Relaxed point defects in La3InTe6 (Pnnm)

Each is one defect in a periodic cell, named by the atoms that it adds and removes. Nearby atoms may have rearranged, and its site needn't be the most stable one. Unless it was free, the lattice is the bulk crystal's, which may come from another functional.

One Te vacancy (In12La36Te71, charge +2), relaxed in r2SCAN:
119
Lattice="0 0 13.4718 15.6473 0 0 0 19.1841 0" pbc="T T T"
Te 7.489 1.928 0
La 10.771 2.75 0
Te 6.299 11.234 0.008
Te 2.783 13.76 0.001
In 15.613 19.164 0.004
Te 6.236 7.384 2.123
Te 10.783 0.355 2.235
Te 1.491 1.607 2.246
La 15.093 4.259 2.24
Te 9.625 4.885 2.174
La 2.995 6.84 2.235
Te 0.298 11.524 2.223
La 3.884 11.672 2.231
Te 9.504 11.717 2.214
La 12.679 12.318 2.235
Te 6.028 14.456 2.235
La 0.569 14.895 2.24
Te 10.632 15.004 2.238
Te 14.136 17.549 2.237
Te 4.857 18.846 2.247
Te 5.005 4.146 2.252
Te 15.332 7.604 2.251
In 7.819 19.147 2.257
La 11.93 7.513 2.358
In 7.535 9.786 2.56
La 3.88 2.032 4.497
Te 7.492 1.992 4.472
Te 13.927 2.175 4.484
La 10.752 2.76 4.462
Te 1.813 4.847 4.481
La 7.232 5.314 4.493
Te 12.88 5.416 4.519
Te 9.366 7.95 4.454
Te 2.986 9.242 4.47
In 0.026 9.594 4.497
Te 12.701 9.923 4.507
Te 6.258 11.319 4.549
Te 2.776 13.746 4.483
La 8.418 13.906 4.47
Te 13.843 14.32 4.475
La 4.882 16.442 4.49
Te 1.709 16.991 4.487
La 11.75 17.147 4.486
Te 8.177 17.232 4.498
In 15.631 19.164 4.483
In 7.842 0.058 6.735
Te 10.794 0.376 6.732
Te 1.5 1.599 6.736
Te 5.019 4.176 6.734
La 15.108 4.249 6.735
Te 9.624 4.747 6.727
La 2.963 6.848 6.733
Te 6.153 7.47 6.73
La 11.751 7.534 6.74
Te 15.334 7.62 6.732
Te 0.341 11.554 6.734
La 3.812 11.623 6.732
Te 9.521 11.803 6.734
La 12.698 12.356 6.733
Te 6.017 14.423 6.735
La 0.572 14.906 6.734
Te 10.63 15.032 6.728
Te 14.139 17.552 6.734
Te 4.883 18.856 6.735
In 8.163 9.394 6.781
Te 12.881 5.415 8.947
Te 6.264 11.304 8.92
La 3.881 2.033 8.969
Te 7.494 1.991 9
Te 13.927 2.172 8.983
La 10.753 2.762 9.003
Te 1.812 4.849 8.983
La 7.237 5.312 8.966
Te 9.378 7.939 9.035
Te 2.986 9.245 8.998
In 0.027 9.592 8.967
Te 12.703 9.922 8.96
Te 2.776 13.746 8.985
La 8.421 13.905 8.997
Te 13.843 14.321 8.99
La 4.883 16.443 8.975
Te 1.711 16.991 8.982
La 11.751 17.144 8.98
Te 8.176 17.232 8.965
In 15.636 19.166 8.998
In 7.465 9.832 11.012
La 11.933 7.517 11.113
Te 10.785 0.357 11.227
Te 1.49 1.608 11.224
Te 5.01 4.144 11.215
La 15.092 4.26 11.222
La 2.995 6.838 11.231
Te 15.332 7.602 11.212
Te 0.297 11.525 11.245
La 3.885 11.681 11.237
La 12.677 12.316 11.227
Te 6.029 14.456 11.229
La 0.569 14.894 11.229
Te 10.633 15.003 11.226
Te 14.136 17.549 11.231
Te 4.86 18.848 11.221
In 7.822 19.146 11.213
Te 9.624 4.879 11.291
Te 6.236 7.377 11.335
Te 9.503 11.708 11.253
La 3.863 2.018 13.468
Te 13.925 2.192 13.467
Te 1.807 4.85 13.469
La 7.175 5.115 13.47
Te 12.841 5.465 13.467
Te 2.965 9.25 13.469
In 15.636 9.543 13.469
Te 12.503 9.827 13.47
La 8.406 13.881 13.468
Te 13.84 14.309 13.468
La 4.873 16.448 13.466
Te 1.7 16.997 13.47
La 11.741 17.133 13.47
Te 8.172 17.21 13.469

One La vacancy (In12La35Te72, charge -3), loosely relaxed in r2SCAN:
119
Lattice="0 0 13.4718 15.6473 0 0 0 19.1841 0" pbc="T T T"
Te 13.781 2.221 -0.001
Te 1.788 4.845 -0.001
Te 2.961 9.254 -0.001
In 15.633 9.591 0.001
Te 12.682 9.955 0.002
Te 6.322 11.224 -0.001
Te 2.822 13.766 0.002
La 8.426 13.884 -0.001
Te 13.866 14.353 -0.001
Te 1.681 17.071 0.004
La 11.727 17.228 0
In 7.886 0.05 2.202
La 15.007 4.269 2.205
Te 9.611 4.759 2.24
La 2.948 6.831 2.246
Te 6.112 7.385 2.205
La 11.7 7.49 2.227
In 7.826 9.573 2.244
Te 0.352 11.571 2.244
La 3.945 11.635 2.244
Te 6.029 14.423 2.237
La 0.603 14.917 2.237
Te 10.656 15.012 2.232
Te 10.786 0.262 2.263
Te 1.508 1.636 2.27
Te 5.008 4.153 2.25
Te 15.325 7.649 2.268
Te 9.535 11.775 2.251
La 12.715 12.339 2.25
Te 14.15 17.55 2.254
Te 4.862 18.809 2.274
La 10.733 2.739 4.364
In 15.627 19.179 4.444
La 3.905 2.039 4.486
Te 7.46 1.951 4.501
Te 13.92 2.19 4.499
Te 1.775 4.854 4.485
La 7.272 5.302 4.467
Te 12.833 5.436 4.494
Te 9.31 7.981 4.509
Te 2.981 9.258 4.492
In 0.007 9.59 4.488
Te 12.68 9.928 4.489
Te 6.338 11.224 4.484
Te 2.818 13.735 4.492
La 8.424 13.899 4.486
Te 13.879 14.324 4.494
La 4.89 16.431 4.49
Te 1.715 16.996 4.502
Te 8.125 17.194 4.488
La 11.731 17.167 4.477
Te 10.78 0.352 6.734
Te 1.497 1.62 6.733
Te 4.998 4.16 6.734
La 15.045 4.281 6.734
Te 9.63 4.714 6.732
La 2.937 6.839 6.736
Te 6.099 7.408 6.729
La 11.703 7.525 6.735
Te 15.308 7.627 6.735
In 7.878 9.556 6.73
Te 0.359 11.55 6.738
La 3.961 11.627 6.735
Te 9.533 11.798 6.737
La 12.714 12.331 6.736
Te 6.034 14.41 6.736
La 0.6 14.886 6.737
Te 10.65 15.025 6.735
Te 14.156 17.545 6.732
Te 4.852 18.832 6.734
In 7.848 19.171 6.732
In 15.63 -0.001 8.988
La 3.906 2.04 8.974
Te 7.458 1.952 8.97
Te 13.918 2.188 8.968
Te 1.773 4.855 8.983
La 7.271 5.301 8.994
Te 12.833 5.436 8.969
Te 9.309 7.985 8.956
Te 2.981 9.258 8.98
In 0.006 9.591 8.987
Te 12.679 9.929 8.981
Te 6.338 11.227 8.984
Te 2.817 13.735 8.983
La 8.424 13.9 8.986
Te 13.878 14.322 8.982
La 4.888 16.431 8.974
Te 1.715 16.997 8.972
Te 8.125 17.194 8.977
La 11.729 17.169 8.994
La 10.731 2.738 9.105
Te 10.783 0.264 11.205
Te 1.508 1.638 11.194
Te 5.006 4.153 11.219
Te 9.613 4.767 11.22
La 2.947 6.831 11.226
La 11.699 7.494 11.242
Te 15.321 7.649 11.203
In 7.828 9.573 11.227
Te 0.349 11.574 11.233
La 3.947 11.638 11.226
Te 9.534 11.776 11.223
La 12.708 12.335 11.225
Te 6.033 14.425 11.232
La 0.605 14.918 11.236
Te 10.656 15.014 11.233
Te 14.153 17.554 11.212
Te 4.857 18.81 11.193
In 7.882 0.044 11.266
La 15.005 4.27 11.263
Te 6.113 7.385 11.254
In 15.597 0.123 13.442
Te 7.317 1.921 13.47
La 3.917 2.009 13.469
La 7.352 5.219 13.465
Te 12.93 5.559 13.467
Te 9.313 7.975 13.47
La 4.871 16.462 13.467
Te 8.134 17.169 13.469

One La vacancy (In12La35Te72, charge -2, atomic moments summing to 0.6 μB), loosely relaxed in r2SCAN:
119
Lattice="0 0 13.4718 15.6473 0 0 0 19.1841 0" pbc="T T T"
Te 7.328 1.92 0
In 15.638 9.594 0
Te 12.68 9.946 0.002
Te 2.814 13.764 0.001
La 8.421 13.884 0
Te 13.871 14.35 -0.001
Te 1.675 17.067 0.002
La 11.719 17.224 0.001
In 7.89 0.044 2.205
La 15.024 4.256 2.213
Te 9.617 4.733 2.219
La 2.956 6.826 2.243
Te 6.119 7.381 2.209
La 11.7 7.521 2.249
In 7.815 9.58 2.25
Te 0.348 11.565 2.245
La 3.945 11.638 2.24
Te 9.533 11.772 2.248
La 12.71 12.344 2.245
Te 6.026 14.429 2.238
La 0.603 14.92 2.239
Te 10.648 15.01 2.232
Te 14.146 17.558 2.246
Te 10.793 0.261 2.26
Te 1.503 1.626 2.263
Te 5.012 4.152 2.256
Te 15.305 7.638 2.252
Te 4.859 18.818 2.274
La 10.738 2.728 4.364
In 15.622 19.175 4.447
La 3.902 2.038 4.493
Te 7.462 1.956 4.496
Te 13.92 2.189 4.499
Te 1.779 4.853 4.488
La 7.279 5.301 4.469
Te 12.833 5.442 4.487
Te 9.314 7.977 4.509
Te 2.972 9.249 4.485
In 0.002 9.594 4.491
Te 12.68 9.937 4.495
Te 6.328 11.219 4.484
Te 2.816 13.734 4.488
La 8.417 13.892 4.486
Te 13.879 14.324 4.491
La 4.884 16.435 4.49
Te 1.712 16.998 4.501
Te 8.123 17.194 4.489
La 11.721 17.167 4.476
Te 10.782 0.352 6.733
Te 1.496 1.619 6.735
Te 5.002 4.161 6.734
La 15.048 4.277 6.733
Te 9.633 4.7 6.735
La 2.943 6.839 6.743
Te 6.106 7.406 6.732
La 11.712 7.529 6.735
Te 15.305 7.622 6.733
In 7.875 9.558 6.729
Te 0.359 11.554 6.738
La 3.955 11.631 6.734
Te 9.536 11.792 6.735
La 12.716 12.342 6.738
Te 6.029 14.416 6.734
La 0.604 14.892 6.737
Te 10.641 15.02 6.733
Te 14.146 17.545 6.729
Te 4.856 18.839 6.737
In 7.849 19.173 6.732
La 3.905 2.039 8.974
Te 7.462 1.955 8.975
Te 13.921 2.191 8.967
Te 1.777 4.852 8.983
La 7.275 5.3 8.998
Te 12.835 5.443 8.979
Te 9.311 7.978 8.952
Te 2.973 9.255 8.985
In 0.004 9.593 8.982
Te 12.682 9.937 8.979
Te 6.327 11.218 8.986
Te 2.816 13.735 8.983
La 8.417 13.893 8.984
Te 13.879 14.332 8.985
La 4.886 16.435 8.977
Te 1.715 16.999 8.974
Te 8.122 17.197 8.978
La 11.717 17.168 8.993
In 15.625 19.177 8.978
La 10.737 2.727 9.105
Te 10.793 0.264 11.21
Te 1.503 1.627 11.201
Te 5.01 4.152 11.217
La 15.024 4.261 11.25
Te 9.616 4.74 11.244
La 2.957 6.829 11.226
La 11.697 7.523 11.22
Te 15.308 7.642 11.215
In 7.819 9.58 11.222
Te 0.349 11.565 11.229
La 3.946 11.641 11.227
Te 9.537 11.773 11.224
La 12.714 12.342 11.226
Te 6.03 14.431 11.232
La 0.605 14.92 11.235
Te 10.65 15.01 11.234
Te 14.15 17.562 11.215
Te 4.858 18.82 11.196
In 7.89 0.043 11.263
Te 6.12 7.384 11.254
In 15.596 0.125 13.443
La 3.921 2.013 13.47
Te 13.775 2.245 13.463
Te 1.794 4.842 13.47
La 7.342 5.22 13.467
Te 12.95 5.588 13.47
Te 9.336 7.976 13.47
Te 2.961 9.25 13.47
Te 6.327 11.222 13.47
La 4.87 16.465 13.467
Te 8.13 17.172 13.47

One In vacancy (In11La36Te72, charge -3), relaxed in r2SCAN:
119
Lattice="0 0 13.4718 15.6473 0 0 0 19.1841 0" pbc="T T T"
La 3.923 1.946 0.004
Te 7.507 1.968 0
La 10.91 2.781 0.002
Te 1.764 4.843 0.001
La 7.231 5.274 0.001
Te 9.308 7.959 -0.001
Te 12.675 9.952 -0.001
Te 2.816 13.66 0
Te 1.71 17.142 0.001
In 7.824 0.002 2.242
Te 1.581 1.745 2.208
Te 4.999 4.155 2.238
La 14.981 4.213 2.192
Te 9.625 4.757 2.248
La 2.916 6.832 2.241
Te 6.102 7.398 2.24
Te 15.294 7.625 2.241
In 7.828 9.589 2.218
Te 0.357 11.56 2.24
Te 9.546 11.787 2.246
La 12.733 12.354 2.24
Te 6.03 14.428 2.244
La 0.664 14.973 2.192
Te 10.644 15.029 2.228
Te 14.063 17.438 2.202
Te 10.771 0.354 2.261
La 11.719 7.551 2.254
La 3.934 11.635 2.252
Te 4.877 18.831 2.262
In 15.643 19.181 3.764
Te 7.491 1.977 4.493
La 3.824 2.065 4.536
Te 13.965 2.108 4.51
La 10.792 2.737 4.487
Te 1.747 4.906 4.479
La 7.227 5.293 4.486
Te 12.841 5.423 4.501
Te 9.312 7.959 4.494
Te 2.973 9.253 4.49
In 0.001 9.592 4.484
Te 12.677 9.931 4.489
Te 6.339 11.224 4.492
Te 2.806 13.761 4.5
La 8.422 13.892 4.488
Te 13.903 14.275 4.482
La 4.862 16.441 4.473
Te 1.686 17.078 4.51
La 11.821 17.118 4.528
Te 8.159 17.209 4.487
In 7.826 0.001 6.734
Te 10.772 0.343 6.733
Te 1.569 1.645 6.739
Te 5.011 4.194 6.737
La 15.111 4.224 6.736
Te 9.612 4.744 6.733
La 2.913 6.844 6.735
Te 6.104 7.41 6.733
La 11.713 7.533 6.736
Te 15.285 7.628 6.731
In 7.827 9.592 6.725
Te 0.364 11.558 6.735
La 3.938 11.654 6.732
Te 9.545 11.777 6.738
La 12.733 12.336 6.734
Te 6.038 14.442 6.735
La 0.539 14.964 6.735
Te 10.641 14.991 6.734
Te 14.078 17.539 6.732
Te 4.879 18.841 6.732
La 3.829 2.067 8.942
La 11.826 17.119 8.936
Te 7.491 1.979 8.983
Te 13.966 2.107 8.958
La 10.791 2.738 8.985
Te 1.748 4.91 8.99
La 7.228 5.295 8.983
Te 12.842 5.424 8.967
Te 9.312 7.964 8.974
Te 2.974 9.255 8.979
In 0.003 9.593 8.978
Te 12.679 9.932 8.981
Te 6.338 11.223 8.972
Te 2.808 13.763 8.969
La 8.422 13.891 8.986
Te 13.902 14.276 8.988
La 4.859 16.449 8.981
Te 1.687 17.078 8.962
Te 8.159 17.208 8.978
In 0.005 0.003 9.704
In 7.825 0 11.225
Te 10.772 0.355 11.207
Te 5.005 4.155 11.244
Te 9.624 4.755 11.222
La 2.916 6.83 11.231
Te 6.103 7.399 11.227
La 11.715 7.551 11.215
Te 15.293 7.625 11.227
In 7.823 9.594 11.247
Te 0.357 11.558 11.227
La 3.935 11.637 11.213
Te 9.547 11.787 11.23
La 12.733 12.353 11.228
Te 6.027 14.434 11.222
Te 10.649 15.031 11.233
Te 4.878 18.831 11.209
Te 1.585 1.746 11.268
La 14.985 4.213 11.278
La 0.666 14.972 11.277
Te 14.066 17.442 11.265
Te 13.94 2.043 13.47
Te 12.831 5.527 13.468
Te 2.975 9.234 13.469
In 0.001 9.592 13.467
Te 6.342 11.225 13.47
La 8.42 13.91 13.47
Te 13.89 14.333 13.468
La 4.74 16.404 13.47
Te 8.146 17.217 13.469
La 11.722 17.239 13.47

One In vacancy (In11La36Te72, charge -2, atomic moments summing to 0.6 μB), relaxed in r2SCAN:
119
Lattice="0 0 13.4718 15.6473 0 0 0 19.1841 0" pbc="T T T"
La 3.944 1.957 0.003
Te 7.511 1.965 0
La 10.887 2.767 0
La 7.238 5.282 0
Te 9.322 7.957 0
Te 12.68 9.939 0
La 8.412 13.902 0
Te 13.891 14.331 -0.001
Te 1.7 17.131 0.01
In 7.824 0 2.246
Te 1.592 1.715 2.198
Te 5.006 4.157 2.235
La 15.001 4.218 2.198
Te 9.627 4.744 2.246
La 2.927 6.839 2.238
Te 6.107 7.403 2.24
Te 15.299 7.625 2.24
In 7.83 9.591 2.221
Te 0.352 11.559 2.243
Te 9.544 11.785 2.245
La 12.724 12.346 2.24
Te 6.022 14.443 2.246
La 0.649 14.967 2.205
Te 10.641 15.029 2.227
Te 14.054 17.467 2.187
Te 10.778 0.352 2.256
La 11.725 7.54 2.255
La 3.931 11.646 2.254
Te 4.871 18.832 2.262
In 15.642 19.181 3.785
Te 7.495 1.976 4.492
La 3.841 2.067 4.533
Te 13.969 2.113 4.51
La 10.793 2.736 4.489
Te 1.754 4.898 4.476
La 7.233 5.296 4.486
Te 12.849 5.417 4.498
Te 9.322 7.959 4.489
Te 2.969 9.256 4.487
In 0.001 9.591 4.487
Te 12.68 9.928 4.49
Te 6.329 11.226 4.49
Te 2.802 13.769 4.498
La 8.415 13.889 4.487
Te 13.894 14.283 4.481
La 4.856 16.45 4.489
Te 1.677 17.076 4.519
La 11.809 17.118 4.528
Te 8.155 17.208 4.488
In 7.825 0 6.734
Te 10.773 0.341 6.733
Te 1.577 1.643 6.741
Te 5.017 4.195 6.739
La 15.115 4.225 6.733
Te 9.616 4.742 6.735
La 2.928 6.85 6.732
Te 6.11 7.41 6.735
La 11.717 7.526 6.737
Te 15.295 7.624 6.732
In 7.826 9.59 6.723
Te 0.356 11.559 6.734
La 3.934 11.659 6.733
Te 9.539 11.774 6.737
La 12.722 12.334 6.736
Te 6.034 14.443 6.736
La 0.537 14.958 6.734
Te 10.632 14.99 6.732
Te 14.074 17.542 6.73
Te 4.875 18.845 6.738
La 3.841 2.068 8.944
La 11.808 17.118 8.936
Te 7.496 1.976 8.981
Te 13.972 2.11 8.951
La 10.793 2.736 8.982
Te 1.757 4.901 8.986
La 7.235 5.297 8.984
Te 12.849 5.416 8.968
Te 9.323 7.96 8.978
Te 2.972 9.256 8.979
In 0.003 9.593 8.974
Te 12.681 9.929 8.981
Te 6.328 11.225 8.978
Te 2.8 13.768 8.971
La 8.416 13.888 8.985
Te 13.896 14.286 8.992
La 4.856 16.449 8.982
Te 1.679 17.072 8.96
Te 8.154 17.208 8.979
In 0.007 0.005 9.685
In 7.825 0 11.221
Te 10.778 0.352 11.208
Te 5.008 4.156 11.245
Te 9.627 4.744 11.224
La 2.925 6.838 11.229
Te 6.106 7.4 11.228
La 11.718 7.54 11.214
Te 15.295 7.625 11.223
In 7.822 9.594 11.243
Te 0.353 11.561 11.225
La 3.929 11.645 11.211
Te 9.543 11.783 11.231
La 12.723 12.345 11.231
Te 6.025 14.443 11.225
Te 10.644 15.028 11.234
Te 4.87 18.833 11.213
Te 1.595 1.718 11.285
La 15.001 4.218 11.263
La 0.648 14.968 11.271
Te 14.057 17.47 11.271
Te 13.95 2.055 13.46
Te 1.758 4.852 13.469
Te 12.847 5.495 13.469
Te 2.971 9.247 13.468
In 0.001 9.593 13.465
Te 6.326 11.226 13.47
Te 2.803 13.69 13.469
La 4.762 16.42 13.47
Te 8.14 17.22 13.469
La 11.707 17.227 13.468

One interstitial Te atom (In12La36Te73, charge -2), relaxed in r2SCAN:
121
Lattice="0 0 13.4718 15.6473 0 0 0 19.1841 0" pbc="T T T"
Te 7.563 1.891 0.044
La 10.882 2.711 0.016
La 8.436 13.84 0.011
La 4.857 16.43 0.023
La 11.721 17.111 0.004
Te 8.171 17.169 0.036
Te 14.05 2.111 0.073
Te 1.812 4.864 0.054
La 7.328 5.161 0.122
Te 12.885 5.41 0.069
Te 9.388 7.87 0.085
Te 2.731 9.424 0.099
In 15.518 9.689 0.096
Te 12.62 9.944 0.066
Te 6.259 11.307 0.098
Te 2.792 13.79 0.075
Te 13.857 14.341 0.083
Te 1.674 17.088 0.072
In 7.805 9.622 2.053
Te 1.65 1.774 2.206
La 2.99 6.885 2.232
Te 14.079 17.45 2.217
Te 10.829 0.302 2.255
Te 5.068 4.148 2.296
La 15.113 4.303 2.318
Te 9.714 4.657 2.303
La 11.74 7.521 2.336
Te 15.312 7.637 2.312
La 3.927 11.68 2.338
Te 9.534 11.769 2.294
La 12.706 12.34 2.316
Te 6.044 14.49 2.285
La 0.589 14.923 2.32
Te 10.612 15.006 2.272
Te 4.887 18.835 2.263
In 7.856 19.142 2.28
Te 6.18 7.4 2.433
Te 0.287 11.628 2.373
In 0.055 0.013 3.728
Te 7.558 1.918 4.521
La 3.989 2.039 4.489
La 10.899 2.666 4.501
La 7.374 5.226 4.516
Te 12.905 5.383 4.55
Te 9.399 7.927 4.544
Te 6.307 11.217 4.531
La 8.378 13.849 4.523
La 4.859 16.45 4.512
La 11.722 17.103 4.492
Te 8.182 17.187 4.514
Te 14.069 2.106 4.564
Te 1.851 4.933 4.556
Te 2.957 9.269 4.558
In 0.001 9.576 4.556
Te 12.681 9.926 4.551
Te 2.798 13.808 4.558
Te 13.837 14.365 4.552
Te 1.678 17.094 4.558
Te 6.181 7.407 6.569
Te 1.652 1.773 6.706
Te 5.07 4.139 6.725
Te 9.732 4.646 6.724
Te 0.287 11.633 6.738
Te 14.079 17.449 6.7
Te 10.829 0.304 6.759
La 15.11 4.303 6.799
La 11.746 7.51 6.758
Te 15.319 7.637 6.797
La 3.932 11.678 6.753
Te 9.537 11.774 6.764
La 12.71 12.343 6.786
Te 6.045 14.483 6.765
La 0.591 14.925 6.798
Te 10.612 15.007 6.756
Te 4.888 18.834 6.764
In 7.86 19.132 6.758
La 2.999 6.885 6.892
In 7.846 9.597 6.985
In 0.049 0.012 8.223
La 7.353 5.13 8.899
Te 7.571 1.87 9.001
La 4.024 2.055 8.999
Te 14.05 2.108 9.048
La 10.884 2.704 9.009
Te 1.806 4.856 9.045
Te 12.886 5.407 9.038
Te 9.381 7.855 8.985
Te 2.712 9.452 9.015
In 15.504 9.694 9.022
Te 12.614 9.945 9.031
Te 6.259 11.282 8.974
Te 2.793 13.789 9.04
La 8.434 13.834 9.042
Te 13.857 14.344 9.031
La 4.858 16.43 9.001
Te 1.673 17.085 9.048
La 11.72 17.114 8.981
Te 8.172 17.169 9.007
Te 5.554 7.498 9.738
Te 10.82 0.326 11.248
Te 1.645 1.765 11.189
Te 5.15 4.059 11.246
In 7.762 9.455 11.246
Te 10.625 15.099 11.248
Te 14.073 17.449 11.201
Te 4.893 18.813 11.249
La 15.09 4.302 11.296
Te 9.66 4.696 11.258
La 2.83 6.952 11.275
La 11.747 7.52 11.288
Te 15.222 7.671 11.295
Te 0.265 11.65 11.297
La 3.867 11.674 11.289
Te 9.587 11.763 11.272
La 12.656 12.395 11.288
Te 6.029 14.426 11.262
La 0.587 14.922 11.298
In 7.861 19.107 11.264
Te 5.593 7.559 12.629
In 0.047 0.012 12.713
La 4.02 2.057 13.45

One interstitial Te atom (In12La36Te73, charge -1, atomic moments summing to 0.6 μB), loosely relaxed in r2SCAN:
121
Lattice="0 0 13.4718 15.6473 0 0 0 19.1841 0" pbc="T T T"
Te 7.559 1.89 0.044
La 10.875 2.703 0.018
La 8.424 13.864 0.033
La 4.856 16.434 0.025
La 11.719 17.104 0.008
Te 8.173 17.179 0.036
Te 14.049 2.112 0.065
Te 1.83 4.876 0.057
La 7.321 5.16 0.108
Te 12.883 5.411 0.074
Te 9.368 7.891 0.074
Te 2.751 9.396 0.102
In 15.529 9.683 0.1
Te 12.622 9.94 0.071
Te 6.291 11.328 0.094
Te 2.793 13.784 0.078
Te 13.849 14.331 0.076
Te 1.676 17.089 0.071
In 7.792 9.632 2.096
Te 1.652 1.778 2.204
Te 14.074 17.448 2.212
Te 10.826 0.302 2.259
Te 5.064 4.155 2.291
La 15.117 4.303 2.317
Te 9.716 4.67 2.289
La 2.97 6.881 2.266
La 11.74 7.526 2.341
Te 15.305 7.639 2.314
La 3.924 11.674 2.342
Te 9.534 11.771 2.297
La 12.707 12.34 2.318
Te 6.031 14.478 2.289
La 0.584 14.924 2.319
Te 10.617 15.003 2.277
Te 4.888 18.831 2.265
In 7.855 19.145 2.282
Te 6.171 7.395 2.41
Te 0.287 11.621 2.366
In 0.053 0.014 3.716
Te 7.56 1.922 4.521
La 3.993 2.034 4.489
La 10.892 2.669 4.506
La 7.373 5.227 4.506
Te 9.395 7.932 4.549
Te 6.313 11.222 4.535
La 8.38 13.855 4.526
La 4.857 16.452 4.517
La 11.722 17.105 4.495
Te 8.179 17.188 4.516
Te 14.065 2.107 4.562
Te 1.853 4.928 4.563
Te 12.9 5.39 4.555
Te 2.954 9.27 4.564
In 15.646 9.578 4.556
Te 12.681 9.924 4.555
Te 2.799 13.804 4.563
Te 13.835 14.359 4.552
Te 1.676 17.096 4.561
Te 6.174 7.405 6.542
Te 1.654 1.773 6.703
Te 5.068 4.142 6.726
Te 9.738 4.667 6.731
Te 0.292 11.625 6.744
Te 14.074 17.445 6.705
Te 10.827 0.306 6.762
La 15.113 4.303 6.802
La 11.744 7.519 6.764
Te 15.314 7.643 6.799
La 3.927 11.67 6.763
Te 9.537 11.776 6.771
La 12.713 12.344 6.783
Te 6.029 14.455 6.773
La 0.585 14.924 6.8
Te 10.612 15.002 6.756
Te 4.89 18.832 6.765
In 7.861 19.13 6.755
La 2.987 6.886 6.883
In 7.847 9.597 6.939
In 0.049 0.014 8.215
La 7.357 5.111 8.898
Te 7.564 1.86 8.999
La 4.024 2.055 9
Te 14.047 2.11 9.049
La 10.876 2.7 9.013
Te 1.821 4.864 9.046
Te 12.879 5.413 9.043
Te 9.341 7.878 9.028
Te 2.708 9.445 9.016
In 15.501 9.693 9.024
Te 12.608 9.941 9.034
Te 6.303 11.255 9.013
Te 2.8 13.783 9.042
La 8.414 13.853 9.033
Te 13.85 14.33 9.035
La 4.858 16.433 9.005
Te 1.676 17.088 9.046
La 11.717 17.102 8.983
Te 8.172 17.172 9.01
Te 5.549 7.516 9.656
Te 10.818 0.312 11.249
Te 1.648 1.766 11.189
Te 14.066 17.443 11.2
Te 5.127 4.104 11.252
La 15.101 4.308 11.296
Te 9.672 4.7 11.262
La 2.848 6.944 11.267
La 11.758 7.517 11.297
Te 15.238 7.675 11.297
In 7.806 9.484 11.251
Te 0.266 11.641 11.304
La 3.871 11.671 11.296
Te 9.552 11.757 11.278
La 12.678 12.368 11.29
Te 6.018 14.422 11.266
La 0.585 14.924 11.295
Te 10.621 15.04 11.252
Te 4.891 18.816 11.251
In 7.858 19.11 11.264
Te 5.687 7.584 12.517
In 0.046 0.01 12.706
La 4.022 2.055 13.453

One interstitial La atom (In12La37Te72, charge +3), relaxed in r2SCAN:
121
Lattice="0 0 13.4718 15.6473 0 0 0 19.1841 0" pbc="T T T"
In 0.019 0.023 0.018
Te 7.496 1.926 -0.001
La 3.88 2.037 0.001
La 10.788 2.674 0.001
In 15.425 9.62 -0.001
Te 6.003 11.912 0.004
Te 2.691 13.825 0.001
La 8.398 14.029 0.002
La 4.859 16.498 0
Te 1.691 17.023 -0.001
La 11.786 17.13 0.001
Te 10.794 0.291 2.244
Te 1.507 1.631 2.248
Te 5.045 4.168 2.232
La 15.087 4.261 2.233
La 11.77 7.455 2.242
Te 15.364 7.633 2.206
Te 0.328 11.54 2.207
Te 9.423 11.747 2.178
La 12.655 12.333 2.242
La 0.536 14.943 2.243
Te 10.624 14.999 2.24
Te 9.633 4.663 2.252
La 2.963 6.835 2.252
La 3.742 11.759 2.256
Te 6.028 14.576 2.311
Te 14.137 17.567 2.25
Te 4.862 18.88 2.252
In 7.83 19.168 2.265
Te 6.222 7.376 2.496
In 8.025 9.579 3.194
Te 7.503 1.917 4.509
La 3.875 2.04 4.482
Te 13.962 2.179 4.484
La 10.808 2.671 4.487
Te 1.799 4.863 4.484
La 7.286 5.145 4.545
Te 12.898 5.416 4.479
Te 2.973 9.262 4.481
In 0.005 9.587 4.471
Te 12.678 9.917 4.456
Te 6.234 11.367 4.53
Te 2.748 13.782 4.517
La 8.424 13.924 4.499
Te 13.846 14.3 4.486
La 4.869 16.499 4.528
Te 1.702 17.009 4.492
La 11.775 17.119 4.493
Te 8.184 17.208 4.503
In 0.004 19.182 4.515
Te 9.464 7.729 4.641
Te 10.817 0.299 6.734
Te 1.509 1.626 6.738
Te 5.011 4.147 6.736
La 15.088 4.261 6.734
Te 9.692 4.682 6.732
La 2.959 6.844 6.734
Te 6.157 7.347 6.73
La 11.963 7.559 6.737
Te 15.352 7.625 6.734
In 7.533 9.753 6.731
Te 0.308 11.545 6.737
La 3.74 11.658 6.734
Te 9.493 11.726 6.738
La 12.696 12.309 6.735
Te 6.012 14.438 6.738
La 0.545 14.927 6.735
Te 10.64 14.981 6.734
Te 14.142 17.555 6.738
Te 4.864 18.894 6.738
In 7.855 19.135 6.735
Te 9.462 7.724 8.827
La 7.286 5.14 8.918
Te 6.233 11.365 8.937
La 4.868 16.492 8.946
Te 7.505 1.915 8.964
La 3.877 2.038 8.99
Te 13.962 2.178 8.98
La 10.808 2.67 8.984
Te 1.799 4.861 8.983
Te 12.898 5.415 8.985
Te 2.975 9.262 8.988
In 0.006 9.588 8.999
Te 12.679 9.917 9.014
Te 2.747 13.78 8.958
La 8.425 13.921 8.976
Te 13.847 14.3 8.985
Te 1.702 17.008 8.979
La 11.774 17.117 8.98
Te 8.184 17.204 8.964
In 0.003 19.18 8.993
In 8.026 9.576 10.271
Te 6.22 7.369 10.964
Te 10.794 0.29 11.224
Te 1.508 1.629 11.227
Te 5.046 4.166 11.239
La 15.087 4.261 11.234
Te 9.633 4.661 11.214
La 2.961 6.833 11.215
La 11.77 7.453 11.227
La 3.745 11.757 11.214
La 12.653 12.333 11.228
Te 6.028 14.571 11.164
La 0.536 14.941 11.228
Te 10.623 14.997 11.23
Te 14.137 17.566 11.224
Te 4.862 18.877 11.222
In 7.83 19.163 11.205
Te 15.363 7.634 11.258
Te 0.328 11.538 11.266
Te 9.418 11.741 11.3
Te 13.945 2.173 13.468
Te 1.816 4.851 13.47
La 7.31 5.142 13.469
Te 12.871 5.398 13.468
Te 9.433 7.809 13.47
La 6.623 9.054 13.464
Te 3.271 9.207 13.469
Te 12.554 9.92 13.47
Te 13.834 14.313 13.47
Te 8.162 17.251 13.469
